Relaxed structures from a DFT study of the reaction Ge (adatom) + Sb (top layer) → Ge (top layer) + Sb (adatom) (incorporation of an adatom) on clean Si(001)-2×1, with its top layer of Sb

They can include metastable forms and reference structures, such as a clean host or a free molecule. Learned potentials proposed many of the starting structures, and made any amorphous part.

A slab (GeH32Sb16Si96), relaxed in r2SCAN+rVV10 with the first 64 atoms held:
145
Lattice="15.3748 0 0 0 15.3748 0 0 0 25" pbc="T T F"
H 1.922 0.789 6
H 5.766 0.789 6
H 9.609 0.789 6
H 13.453 0.789 6
H 1.922 3.055 6
H 5.766 3.055 6
H 9.609 3.055 6
H 13.453 3.055 6
H 1.922 4.633 6
H 5.766 4.633 6
H 9.609 4.633 6
H 13.453 4.633 6
H 1.922 6.899 6
H 5.766 6.899 6
H 9.609 6.899 6
H 13.453 6.899 6
H 1.922 8.476 6
H 5.766 8.476 6
H 9.609 8.476 6
H 13.453 8.476 6
H 1.922 10.742 6
H 5.766 10.742 6
H 9.609 10.742 6
H 13.453 10.742 6
H 1.922 12.32 6
H 5.766 12.32 6
H 9.609 12.32 6
H 13.453 12.32 6
H 1.922 14.586 6
H 5.766 14.586 6
H 9.609 14.586 6
H 13.453 14.586 6
Si 1.922 1.922 6.968
Si 5.766 1.922 6.968
Si 9.609 1.922 6.968
Si 13.453 1.922 6.968
Si 1.922 5.766 6.968
Si 5.766 5.766 6.968
Si 9.609 5.766 6.968
Si 13.453 5.766 6.968
Si 1.922 9.609 6.968
Si 5.766 9.609 6.968
Si 9.609 9.609 6.968
Si 13.453 9.609 6.968
Si 1.922 13.453 6.968
Si 5.766 13.453 6.968
Si 9.609 13.453 6.968
Si 13.453 13.453 6.968
Si 0 1.922 8.327
Si 3.844 1.922 8.327
Si 7.687 1.922 8.327
Si 11.531 1.922 8.327
Si 0 5.766 8.327
Si 3.844 5.766 8.327
Si 7.687 5.766 8.327
Si 11.531 5.766 8.327
Si 0 9.609 8.327
Si 3.844 9.609 8.327
Si 7.687 9.609 8.327
Si 11.531 9.609 8.327
Si 0 13.453 8.327
Si 3.844 13.453 8.327
Si 7.687 13.453 8.327
Si 11.531 13.453 8.327
Si 3.87 0.004 9.678
Si 15.358 0.006 9.672
Si 3.864 3.841 9.68
Si 7.656 3.843 9.683
Si 11.563 3.844 9.685
Si 15.34 3.845 9.687
Si 3.861 7.684 9.672
Si 7.675 7.692 9.693
Si 11.55 7.691 9.691
Si 15.353 7.682 9.674
Si 3.868 11.533 9.679
Si 7.657 11.531 9.686
Si 11.563 11.529 9.688
Si 15.35 11.531 9.68
Si 7.675 15.371 9.696
Si 11.546 15.371 9.695
Si 1.917 3.84 10.968
Si 9.608 3.82 10.967
Si 1.921 7.69 10.969
Si 9.613 7.725 11.02
Si 1.922 11.535 10.969
Si 9.607 11.541 10.976
Si 9.609 15.336 11.027
Si 1.925 15.373 10.968
Si 5.763 0.011 11.098
Si 13.467 0.022 11.081
Si 5.756 3.826 11.106
Si 13.449 3.847 11.129
Si 5.757 7.676 11.082
Si 13.463 7.677 11.092
Si 5.757 11.54 11.106
Si 13.463 11.538 11.109
Si 1.921 1.92 12.288
Si 9.61 1.909 12.314
Si 1.915 5.765 12.282
Si 9.631 5.757 12.282
Si 1.92 9.613 12.289
Si 1.928 13.454 12.293
Si 9.636 9.666 12.371
Si 9.62 13.399 12.379
Si 5.768 1.916 12.521
Si 13.452 1.92 12.515
Si 5.726 5.757 12.478
Si 13.453 5.778 12.524
Si 5.726 9.587 12.462
Si 13.475 9.588 12.472
Si 5.764 13.477 12.491
Si 13.479 13.493 12.464
Si 0.11 1.917 13.743
Si 3.732 1.916 13.743
Si 7.753 5.663 13.696
Si 0.112 5.767 13.746
Si 3.719 5.761 13.744
Si 0.106 9.617 13.734
Si 3.732 9.617 13.736
Si 7.697 9.689 13.747
Si 0.108 13.455 13.732
Si 3.746 13.453 13.736
Si 7.795 1.887 13.771
Si 11.429 1.892 13.762
Si 11.426 5.779 13.777
Si 11.515 9.661 13.779
Si 7.744 13.416 13.781
Si 11.513 13.447 13.753
Ge 8.461 7.681 14.655
Sb 0.442 3.841 15.428
Sb 3.392 3.839 15.427
Sb 11.101 3.834 15.441
Sb 0.458 7.696 15.42
Sb 3.405 7.694 15.419
Sb 0.431 11.536 15.423
Sb 3.417 11.535 15.422
Sb 11.96 11.568 15.442
Sb 0.448 15.367 15.426
Sb 3.399 15.368 15.426
Sb 8.15 3.828 15.459
Sb 11.003 7.743 15.455
Sb 7.405 11.542 15.523
Sb 8.166 15.331 15.471
Sb 11.092 15.336 15.465
Sb 9.713 11.634 17.095

A slab (GeH32Sb16Si96), relaxed in r2SCAN+rVV10 with the first 64 atoms held:
145
Lattice="15.3748 0 0 0 15.3748 0 0 0 25" pbc="T T F"
H 1.922 0.789 6
H 5.766 0.789 6
H 9.609 0.789 6
H 13.453 0.789 6
H 1.922 3.055 6
H 5.766 3.055 6
H 9.609 3.055 6
H 13.453 3.055 6
H 1.922 4.633 6
H 5.766 4.633 6
H 9.609 4.633 6
H 13.453 4.633 6
H 1.922 6.899 6
H 5.766 6.899 6
H 9.609 6.899 6
H 13.453 6.899 6
H 1.922 8.476 6
H 5.766 8.476 6
H 9.609 8.476 6
H 13.453 8.476 6
H 1.922 10.742 6
H 5.766 10.742 6
H 9.609 10.742 6
H 13.453 10.742 6
H 1.922 12.32 6
H 5.766 12.32 6
H 9.609 12.32 6
H 13.453 12.32 6
H 1.922 14.586 6
H 5.766 14.586 6
H 9.609 14.586 6
H 13.453 14.586 6
Si 1.922 1.922 6.968
Si 5.766 1.922 6.968
Si 9.609 1.922 6.968
Si 13.453 1.922 6.968
Si 1.922 5.766 6.968
Si 5.766 5.766 6.968
Si 9.609 5.766 6.968
Si 13.453 5.766 6.968
Si 1.922 9.609 6.968
Si 5.766 9.609 6.968
Si 9.609 9.609 6.968
Si 13.453 9.609 6.968
Si 1.922 13.453 6.968
Si 5.766 13.453 6.968
Si 9.609 13.453 6.968
Si 13.453 13.453 6.968
Si 0 1.922 8.327
Si 3.844 1.922 8.327
Si 7.687 1.922 8.327
Si 11.531 1.922 8.327
Si 0 5.766 8.327
Si 3.844 5.766 8.327
Si 7.687 5.766 8.327
Si 11.531 5.766 8.327
Si 0 9.609 8.327
Si 3.844 9.609 8.327
Si 7.687 9.609 8.327
Si 11.531 9.609 8.327
Si 0 13.453 8.327
Si 3.844 13.453 8.327
Si 7.687 13.453 8.327
Si 11.531 13.453 8.327
Si 3.866 0.005 9.676
Si 15.355 0.005 9.673
Si 3.872 3.843 9.684
Si 7.659 3.843 9.686
Si 11.561 3.843 9.685
Si 15.344 3.844 9.685
Si 3.864 7.683 9.674
Si 7.673 7.691 9.693
Si 11.544 7.691 9.694
Si 15.354 7.683 9.673
Si 3.868 11.532 9.68
Si 7.656 11.532 9.684
Si 11.564 11.531 9.683
Si 15.349 11.531 9.681
Si 7.673 15.371 9.694
Si 11.545 15.371 9.694
Si 1.923 0 10.969
Si 1.921 3.843 10.969
Si 9.611 3.837 10.974
Si 1.921 7.688 10.969
Si 9.607 7.719 11.025
Si 1.921 11.532 10.97
Si 9.61 11.536 10.966
Si 9.608 15.34 11.024
Si 5.759 0.018 11.092
Si 13.463 0.019 11.086
Si 5.765 3.841 11.116
Si 13.452 3.845 11.121
Si 5.758 7.671 11.087
Si 13.462 7.67 11.087
Si 5.759 11.534 11.108
Si 13.459 11.531 11.111
Si 1.922 1.921 12.289
Si 9.608 1.916 12.307
Si 1.921 5.766 12.288
Si 9.612 5.762 12.301
Si 1.921 9.61 12.291
Si 1.923 13.453 12.292
Si 9.612 9.671 12.356
Si 9.609 13.395 12.365
Si 5.766 1.922 12.517
Si 13.455 1.92 12.513
Si 5.758 5.765 12.507
Si 13.455 5.769 12.515
Si 5.742 9.582 12.468
Si 13.474 9.578 12.473
Si 5.746 13.482 12.476
Si 13.476 13.486 12.469
Si 0.11 1.92 13.744
Si 3.733 1.92 13.745
Si 0.111 5.768 13.744
Si 3.731 5.766 13.743
Si 7.781 5.753 13.749
Si 0.105 9.609 13.737
Si 3.738 9.609 13.735
Si 7.722 9.623 13.746
Si 11.491 9.608 13.748
Si 0.105 13.454 13.736
Si 3.739 13.453 13.737
Si 11.494 13.454 13.747
Si 7.794 1.922 13.763
Si 11.426 1.913 13.755
Si 11.43 5.776 13.756
Si 7.729 13.442 13.757
Ge 8.327 7.699 15.005
Sb 0.445 3.844 15.425
Sb 3.395 3.844 15.426
Sb 11.097 3.845 15.435
Sb 0.449 7.692 15.424
Sb 3.397 7.691 15.422
Sb 11.021 7.707 15.435
Sb 0.431 11.532 15.419
Sb 3.413 11.53 15.419
Sb 7.285 11.522 15.42
Sb 11.961 11.53 15.388
Sb 0.446 15.37 15.425
Sb 3.398 15.37 15.426
Sb 8.14 15.357 15.443
Sb 11.081 15.357 15.441
Sb 8.144 3.85 15.453
Sb 9.635 11.633 17.002

A slab (GeH32Sb16Si96), relaxed in r2SCAN+rVV10 with the first 64 atoms held:
145
Lattice="15.3748 0 0 0 15.3748 0 0 0 25" pbc="T T F"
H 1.922 0.789 6
H 5.766 0.789 6
H 9.609 0.789 6
H 13.453 0.789 6
H 1.922 3.055 6
H 5.766 3.055 6
H 9.609 3.055 6
H 13.453 3.055 6
H 1.922 4.633 6
H 5.766 4.633 6
H 9.609 4.633 6
H 13.453 4.633 6
H 1.922 6.899 6
H 5.766 6.899 6
H 9.609 6.899 6
H 13.453 6.899 6
H 1.922 8.476 6
H 5.766 8.476 6
H 9.609 8.476 6
H 13.453 8.476 6
H 1.922 10.742 6
H 5.766 10.742 6
H 9.609 10.742 6
H 13.453 10.742 6
H 1.922 12.32 6
H 5.766 12.32 6
H 9.609 12.32 6
H 13.453 12.32 6
H 1.922 14.586 6
H 5.766 14.586 6
H 9.609 14.586 6
H 13.453 14.586 6
Si 1.922 1.922 6.968
Si 5.766 1.922 6.968
Si 9.609 1.922 6.968
Si 13.453 1.922 6.968
Si 1.922 5.766 6.968
Si 5.766 5.766 6.968
Si 9.609 5.766 6.968
Si 13.453 5.766 6.968
Si 1.922 9.609 6.968
Si 5.766 9.609 6.968
Si 9.609 9.609 6.968
Si 13.453 9.609 6.968
Si 1.922 13.453 6.968
Si 5.766 13.453 6.968
Si 9.609 13.453 6.968
Si 13.453 13.453 6.968
Si 0 1.922 8.327
Si 3.844 1.922 8.327
Si 7.687 1.922 8.327
Si 11.531 1.922 8.327
Si 0 5.766 8.327
Si 3.844 5.766 8.327
Si 7.687 5.766 8.327
Si 11.531 5.766 8.327
Si 0 9.609 8.327
Si 3.844 9.609 8.327
Si 7.687 9.609 8.327
Si 11.531 9.609 8.327
Si 0 13.453 8.327
Si 3.844 13.453 8.327
Si 7.687 13.453 8.327
Si 11.531 13.453 8.327
Si 3.867 0 9.686
Si 7.657 0.002 9.691
Si 11.546 0.004 9.697
Si 15.342 0.001 9.685
Si 3.864 3.839 9.676
Si 7.661 3.839 9.674
Si 11.581 3.832 9.67
Si 15.352 3.844 9.686
Si 3.866 7.693 9.676
Si 7.665 7.69 9.679
Si 11.577 7.698 9.672
Si 15.354 7.688 9.685
Si 3.869 11.53 9.688
Si 7.656 11.531 9.689
Si 11.547 11.527 9.696
Si 15.341 11.529 9.688
Si 9.628 3.815 10.93
Si 9.63 7.717 10.943
Si 1.917 0.001 10.974
Si 9.594 0.007 11.004
Si 1.925 3.85 10.979
Si 1.927 7.684 10.977
Si 1.918 11.525 10.976
Si 9.594 11.519 10.996
Si 13.446 0 11.119
Si 5.76 3.837 11.089
Si 13.46 3.848 11.118
Si 5.759 7.7 11.091
Si 13.462 7.692 11.113
Si 5.763 11.528 11.122
Si 13.445 11.525 11.123
Si 5.763 15.368 11.121
Si 9.707 5.756 12.173
Si 1.912 1.925 12.295
Si 9.594 1.947 12.333
Si 1.951 5.768 12.309
Si 1.916 9.603 12.303
Si 9.579 9.597 12.336
Si 9.598 13.448 12.312
Si 1.915 13.451 12.292
Si 5.758 5.766 12.449
Si 5.73 1.928 12.508
Si 13.451 1.925 12.517
Si 13.477 5.774 12.513
Si 5.756 9.604 12.522
Si 13.443 9.603 12.527
Si 5.758 13.448 12.525
Si 13.447 13.451 12.517
Si 7.85 5.841 13.511
Si 0.129 5.774 13.749
Si 11.444 5.788 13.725
Si 3.724 13.45 13.75
Si 0.103 13.451 13.748
Si 0.103 1.93 13.754
Si 3.717 1.929 13.758
Si 7.739 1.89 13.771
Si 11.428 1.934 13.769
Si 3.78 5.765 13.759
Si 0.102 9.597 13.755
Si 3.731 9.599 13.755
Si 7.753 9.566 13.811
Si 11.412 9.586 13.769
Si 7.784 13.435 13.769
Si 11.419 13.446 13.757
Ge 8.221 7.573 15.071
Sb 8.187 4.014 15.251
Sb 0.439 0 15.43
Sb 11.086 0 15.44
Sb 0.451 3.853 15.433
Sb 3.425 3.856 15.449
Sb 11.142 3.881 15.443
Sb 0.459 7.684 15.442
Sb 10.965 7.664 15.438
Sb 0.439 11.528 15.43
Sb 3.388 11.527 15.432
Sb 11.087 11.521 15.441
Sb 3.389 15.373 15.433
Sb 3.449 7.673 15.452
Sb 8.134 11.51 15.468
Sb 8.133 15.365 15.465
Sb 6.875 6.056 16.786

A slab (GeH32Sb16Si96), relaxed in r2SCAN+rVV10 with the first 64 atoms held:
145
Lattice="15.3748 0 0 0 15.3748 0 0 0 25" pbc="T T F"
H 1.922 0.789 6
H 5.766 0.789 6
H 9.609 0.789 6
H 13.453 0.789 6
H 1.922 3.055 6
H 5.766 3.055 6
H 9.609 3.055 6
H 13.453 3.055 6
H 1.922 4.633 6
H 5.766 4.633 6
H 9.609 4.633 6
H 13.453 4.633 6
H 1.922 6.899 6
H 5.766 6.899 6
H 9.609 6.899 6
H 13.453 6.899 6
H 1.922 8.476 6
H 5.766 8.476 6
H 9.609 8.476 6
H 13.453 8.476 6
H 1.922 10.742 6
H 5.766 10.742 6
H 9.609 10.742 6
H 13.453 10.742 6
H 1.922 12.32 6
H 5.766 12.32 6
H 9.609 12.32 6
H 13.453 12.32 6
H 1.922 14.586 6
H 5.766 14.586 6
H 9.609 14.586 6
H 13.453 14.586 6
Si 1.922 1.922 6.968
Si 5.766 1.922 6.968
Si 9.609 1.922 6.968
Si 13.453 1.922 6.968
Si 1.922 5.766 6.968
Si 5.766 5.766 6.968
Si 9.609 5.766 6.968
Si 13.453 5.766 6.968
Si 1.922 9.609 6.968
Si 5.766 9.609 6.968
Si 9.609 9.609 6.968
Si 13.453 9.609 6.968
Si 1.922 13.453 6.968
Si 5.766 13.453 6.968
Si 9.609 13.453 6.968
Si 13.453 13.453 6.968
Si 0 1.922 8.327
Si 3.844 1.922 8.327
Si 7.687 1.922 8.327
Si 11.531 1.922 8.327
Si 0 5.766 8.327
Si 3.844 5.766 8.327
Si 7.687 5.766 8.327
Si 11.531 5.766 8.327
Si 0 9.609 8.327
Si 3.844 9.609 8.327
Si 7.687 9.609 8.327
Si 11.531 9.609 8.327
Si 0 13.453 8.327
Si 3.844 13.453 8.327
Si 7.687 13.453 8.327
Si 11.531 13.453 8.327
Si 11.541 0.004 9.683
Si 3.858 3.842 9.685
Si 7.651 3.845 9.691
Si 15.323 3.846 9.695
Si 11.535 3.852 9.705
Si 3.852 7.688 9.687
Si 7.678 7.686 9.678
Si 11.554 7.673 9.661
Si 15.362 7.68 9.675
Si 3.861 11.536 9.67
Si 7.67 11.536 9.674
Si 11.585 11.543 9.664
Si 15.349 11.531 9.687
Si 0.01 15.371 9.69
Si 3.866 15.368 9.702
Si 7.683 15.371 9.698
Si 9.641 11.584 10.931
Si 13.459 0.05 11.05
Si 1.906 3.82 10.973
Si 9.581 3.879 11.012
Si 1.909 7.697 11.008
Si 9.63 7.701 10.974
Si 1.924 11.517 10.977
Si 1.939 15.302 11.046
Si 9.619 15.361 11.034
Si 5.78 0.014 11.107
Si 5.75 3.836 11.114
Si 13.425 3.859 11.145
Si 13.449 7.638 11.053
Si 5.769 7.668 11.071
Si 13.456 11.526 11.115
Si 5.758 11.55 11.069
Si 9.715 9.677 12.216
Si 1.918 1.892 12.303
Si 9.6 1.942 12.317
Si 1.882 5.746 12.294
Si 1.895 9.635 12.344
Si 9.537 5.817 12.357
Si 13.448 9.522 12.426
Si 5.765 9.609 12.399
Si 1.963 13.347 12.414
Si 9.639 13.415 12.381
Si 13.476 13.528 12.412
Si 5.761 1.922 12.525
Si 13.444 1.923 12.518
Si 5.727 5.762 12.5
Si 13.395 5.792 12.548
Si 5.786 13.465 12.477
Si 7.83 9.671 13.523
Si 3.703 5.709 13.731
Si 3.79 9.538 13.694
Si 0.013 9.597 13.74
Si 11.502 9.617 13.748
Si 0.033 13.429 13.741
Si 0.102 1.895 13.753
Si 3.729 1.868 13.758
Si 11.417 1.947 13.765
Si 7.785 1.959 13.77
Si 0.072 5.763 13.755
Si 7.687 5.851 13.818
Si 11.348 5.856 13.813
Si 3.862 13.34 13.828
Si 7.756 13.45 13.786
Si 11.55 13.469 13.752
Ge 7.994 7.907 15.067
Sb 8.382 11.441 15.305
Sb 8.134 0.018 15.447
Sb 11.086 0.006 15.438
Sb 0.426 3.826 15.43
Sb 3.377 3.8 15.434
Sb 3.394 7.645 15.397
Sb 0.445 7.689 15.429
Sb 11.997 11.538 15.419
Sb 14.997 11.517 15.414
Sb 0.455 15.335 15.43
Sb 3.405 15.31 15.449
Sb 8.11 3.897 15.465
Sb 11.063 3.884 15.452
Sb 10.808 7.808 15.483
Sb 3.926 11.307 15.507
Sb 6.386 9.816 16.579

A slab (GeH32Sb16Si96), relaxed in r2SCAN+rVV10 with the first 64 atoms held:
145
Lattice="15.3748 0 0 0 15.3748 0 0 0 25" pbc="T T F"
H 1.922 0.789 6
H 5.766 0.789 6
H 9.609 0.789 6
H 13.453 0.789 6
H 1.922 3.055 6
H 5.766 3.055 6
H 9.609 3.055 6
H 13.453 3.055 6
H 1.922 4.633 6
H 5.766 4.633 6
H 9.609 4.633 6
H 13.453 4.633 6
H 1.922 6.899 6
H 5.766 6.899 6
H 9.609 6.899 6
H 13.453 6.899 6
H 1.922 8.476 6
H 5.766 8.476 6
H 9.609 8.476 6
H 13.453 8.476 6
H 1.922 10.742 6
H 5.766 10.742 6
H 9.609 10.742 6
H 13.453 10.742 6
H 1.922 12.32 6
H 5.766 12.32 6
H 9.609 12.32 6
H 13.453 12.32 6
H 1.922 14.586 6
H 5.766 14.586 6
H 9.609 14.586 6
H 13.453 14.586 6
Si 1.922 1.922 6.968
Si 5.766 1.922 6.968
Si 9.609 1.922 6.968
Si 13.453 1.922 6.968
Si 1.922 5.766 6.968
Si 5.766 5.766 6.968
Si 9.609 5.766 6.968
Si 13.453 5.766 6.968
Si 1.922 9.609 6.968
Si 5.766 9.609 6.968
Si 9.609 9.609 6.968
Si 13.453 9.609 6.968
Si 1.922 13.453 6.968
Si 5.766 13.453 6.968
Si 9.609 13.453 6.968
Si 13.453 13.453 6.968
Si 0 1.922 8.327
Si 3.844 1.922 8.327
Si 7.687 1.922 8.327
Si 11.531 1.922 8.327
Si 0 5.766 8.327
Si 3.844 5.766 8.327
Si 7.687 5.766 8.327
Si 11.531 5.766 8.327
Si 0 9.609 8.327
Si 3.844 9.609 8.327
Si 7.687 9.609 8.327
Si 11.531 9.609 8.327
Si 0 13.453 8.327
Si 3.844 13.453 8.327
Si 7.687 13.453 8.327
Si 11.531 13.453 8.327
Si 3.855 0.005 9.677
Si 7.679 0.005 9.676
Si 3.868 3.843 9.684
Si 7.655 3.844 9.685
Si 11.565 3.844 9.684
Si 15.347 3.843 9.684
Si 3.851 7.682 9.671
Si 7.679 7.682 9.672
Si 11.547 7.691 9.693
Si 15.363 7.691 9.692
Si 3.865 11.533 9.68
Si 7.658 11.531 9.683
Si 11.559 11.531 9.685
Si 15.35 11.531 9.685
Si 11.544 15.371 9.696
Si 15.363 15.371 9.693
Si 1.92 3.842 10.975
Si 9.61 3.83 10.966
Si 5.766 7.644 11.041
Si 1.933 7.717 11.01
Si 9.599 7.717 11.009
Si 1.922 11.533 10.979
Si 9.607 11.545 10.974
Si 1.933 15.344 11.011
Si 9.598 15.344 11.017
Si 5.769 0.046 11.053
Si 13.455 0.009 11.098
Si 5.76 3.837 11.115
Si 13.457 3.841 11.121
Si 13.456 7.678 11.098
Si 5.76 11.54 11.099
Si 13.455 11.532 11.108
Si 1.923 1.916 12.298
Si 9.61 1.916 12.304
Si 1.921 5.77 12.296
Si 9.626 5.761 12.287
Si 5.743 9.541 12.398
Si 1.937 9.652 12.355
Si 9.606 9.659 12.35
Si 1.936 13.41 12.36
Si 9.596 13.41 12.37
Si 5.765 13.527 12.421
Si 5.764 1.922 12.515
Si 13.458 1.917 12.516
Si 5.742 5.766 12.492
Si 13.466 5.767 12.514
Si 13.461 9.591 12.482
Si 13.457 13.472 12.483
Si 7.77 5.723 13.719
Si 11.441 5.762 13.749
Si 3.827 9.616 13.746
Si 7.668 9.689 13.716
Si 3.831 13.449 13.745
Si 0.111 1.912 13.753
Si 3.735 1.91 13.751
Si 7.795 1.922 13.756
Si 11.429 1.906 13.752
Si 0.114 5.777 13.757
Si 3.729 5.775 13.753
Si 0.074 9.615 13.756
Si 11.477 9.635 13.756
Si 7.696 13.444 13.753
Si 11.471 13.447 13.758
Si 0.069 13.451 13.758
Ge 8.43 7.721 14.781
Sb 0.452 3.843 15.43
Sb 3.402 3.842 15.43
Sb 11.103 3.838 15.431
Sb 0.443 7.705 15.443
Sb 3.398 7.706 15.431
Sb 11.048 7.701 15.421
Sb 0.413 11.531 15.421
Sb 4.262 11.533 15.424
Sb 11.152 11.538 15.442
Sb 0.442 15.364 15.443
Sb 3.396 15.357 15.433
Sb 8.136 15.362 15.435
Sb 11.093 15.361 15.444
Sb 8.154 3.851 15.452
Sb 7.254 11.539 15.458
Sb 13.474 11.483 17.011

A slab (GeH32Sb16Si96, net moment 2 μB), relaxed in r2SCAN+rVV10 with the first 64 atoms held:
145
Lattice="15.3748 0 0 0 15.3748 0 0 0 25" pbc="T T F"
H 1.922 0.789 6
H 5.766 0.789 6
H 9.609 0.789 6
H 13.453 0.789 6
H 1.922 3.055 6
H 5.766 3.055 6
H 9.609 3.055 6
H 13.453 3.055 6
H 1.922 4.633 6
H 5.766 4.633 6
H 9.609 4.633 6
H 13.453 4.633 6
H 1.922 6.899 6
H 5.766 6.899 6
H 9.609 6.899 6
H 13.453 6.899 6
H 1.922 8.476 6
H 5.766 8.476 6
H 9.609 8.476 6
H 13.453 8.476 6
H 1.922 10.742 6
H 5.766 10.742 6
H 9.609 10.742 6
H 13.453 10.742 6
H 1.922 12.32 6
H 5.766 12.32 6
H 9.609 12.32 6
H 13.453 12.32 6
H 1.922 14.586 6
H 5.766 14.586 6
H 9.609 14.586 6
H 13.453 14.586 6
Si 1.922 1.922 6.968
Si 5.766 1.922 6.968
Si 9.609 1.922 6.968
Si 13.453 1.922 6.968
Si 1.922 5.766 6.968
Si 5.766 5.766 6.968
Si 9.609 5.766 6.968
Si 13.453 5.766 6.968
Si 1.922 9.609 6.968
Si 5.766 9.609 6.968
Si 9.609 9.609 6.968
Si 13.453 9.609 6.968
Si 1.922 13.453 6.968
Si 5.766 13.453 6.968
Si 9.609 13.453 6.968
Si 13.453 13.453 6.968
Si 0 1.922 8.327
Si 3.844 1.922 8.327
Si 7.687 1.922 8.327
Si 11.531 1.922 8.327
Si 0 5.766 8.327
Si 3.844 5.766 8.327
Si 7.687 5.766 8.327
Si 11.531 5.766 8.327
Si 0 9.609 8.327
Si 3.844 9.609 8.327
Si 7.687 9.609 8.327
Si 11.531 9.609 8.327
Si 0 13.453 8.327
Si 3.844 13.453 8.327
Si 7.687 13.453 8.327
Si 11.531 13.453 8.327
Si 3.856 0.004 9.676
Si 7.678 0.004 9.675
Si 3.872 3.843 9.685
Si 7.658 3.843 9.686
Si 11.562 3.843 9.684
Si 15.346 3.843 9.685
Si 3.853 7.683 9.673
Si 7.679 7.683 9.674
Si 11.541 7.691 9.695
Si 15.361 7.691 9.692
Si 3.871 11.532 9.681
Si 7.659 11.532 9.682
Si 11.556 11.531 9.682
Si 15.351 11.531 9.683
Si 11.542 15.371 9.694
Si 15.363 15.371 9.692
Si 1.922 3.843 10.972
Si 9.61 3.837 10.969
Si 5.767 7.641 11.045
Si 1.932 7.716 11.01
Si 9.596 7.715 11.017
Si 1.924 11.531 10.976
Si 9.607 11.535 10.974
Si 1.933 15.345 11.011
Si 9.598 15.345 11.016
Si 5.769 0.046 11.052
Si 13.454 0.014 11.096
Si 5.764 3.842 11.119
Si 13.454 3.845 11.118
Si 13.453 7.674 11.096
Si 5.763 11.533 11.102
Si 13.454 11.53 11.101
Si 1.924 1.918 12.296
Si 9.606 1.919 12.301
Si 1.923 5.769 12.296
Si 9.609 5.759 12.296
Si 5.761 9.537 12.406
Si 1.943 9.654 12.354
Si 9.587 9.659 12.355
Si 1.944 13.408 12.356
Si 9.587 13.407 12.36
Si 5.768 13.525 12.415
Si 5.768 1.922 12.512
Si 13.453 1.922 12.515
Si 5.761 5.767 12.503
Si 13.454 5.767 12.516
Si 13.453 9.591 12.475
Si 13.454 13.472 12.472
Si 0.11 1.92 13.748
Si 3.737 1.913 13.748
Si 0.11 5.768 13.749
Si 3.736 5.774 13.746
Si 7.783 5.762 13.745
Si 11.426 5.771 13.749
Si 0.069 9.599 13.743
Si 3.836 9.614 13.743
Si 7.682 9.629 13.741
Si 11.466 9.598 13.745
Si 3.837 13.446 13.745
Si 0.067 13.464 13.743
Si 11.466 13.463 13.745
Si 7.794 1.926 13.757
Si 11.423 1.921 13.75
Si 7.694 13.438 13.752
Ge 8.32 7.709 15
Sb 0.453 3.844 15.431
Sb 3.404 3.844 15.427
Sb 11.09 3.847 15.433
Sb 8.138 3.856 15.447
Sb 0.45 7.693 15.433
Sb 3.399 7.704 15.427
Sb 11.02 7.694 15.427
Sb 0.438 11.532 15.392
Sb 4.274 11.529 15.422
Sb 7.254 11.524 15.441
Sb 11.102 11.531 15.394
Sb 0.448 15.37 15.433
Sb 3.399 15.358 15.429
Sb 8.133 15.359 15.43
Sb 11.084 15.37 15.435
Sb 13.458 11.486 16.965
